Relaxed structures: SrCuTiH6

In SrCuTiH6, every Sr atom was replaced by Ca, Ba or Pb. Each began in the structure of SrCuTiH6, and the atoms and the lattice relaxed within its symmetry.

BaCuTiH6 (F-43m), held on the lattice of SrCuTiH6, spin-polarized, relaxed in PBEsol (GPAW):
{"group": "F-43m", "cell": {"a": 7.404}, "sites": [["Ba", "4b", 0, 0, 0.5], ["Cu", "4c", 0.25, 0.25, 0.25], ["H", "24g", 0.0083, 0.25, 0.25], ["Ti", "4d", 0.25, 0.25, 0.75]]}
